Relaxed crystal structures

Ni10ZnP3 (P-3m1), relaxed in r2SCAN:
{"group": "P-3m1", "cell": {"a": 7.577, "c": 9.266}, "sites": [["Ni", "2c", 0, 0, 0.1211], ["Ni", "2d", "1/3", "2/3", 0.1138], ["Ni", "2d", "1/3", "2/3", 0.598], ["Ni", "6g", 0.3412, 0, 0], ["Ni", "6i", 0.1397, 0.8603, 0.7043], ["Ni", "6i", 0.1822, 0.8178, 0.434], ["Ni", "6i", 0.4915, 0.5085, 0.2593], ["Zn", "1b", 0, 0, 0.5], ["Zn", "2d", "1/3", "2/3", 0.8605], ["P", "3f", 0.5, 0, 0.5], ["P", "6i", 0.165, 0.835, 0.1909]]}

Ti2Ni3Zn (P-3m1), relaxed in PBEsol:
{"group": "P-3m1", "cell": {"a": 4.131, "c": 10.162}, "sites": [["Ti", "1a", 0, 0, 0], ["Ti", "1b", 0, 0, 0.5], ["Ti", "2d", "1/3", "2/3", 0.1803], ["Ni", "2c", 0, 0, 0.2469], ["Ni", "2d", "1/3", "2/3", 0.4224], ["Ni", "2d", "1/3", "2/3", 0.9283], ["Zn", "2d", "1/3", "2/3", 0.6673]]}
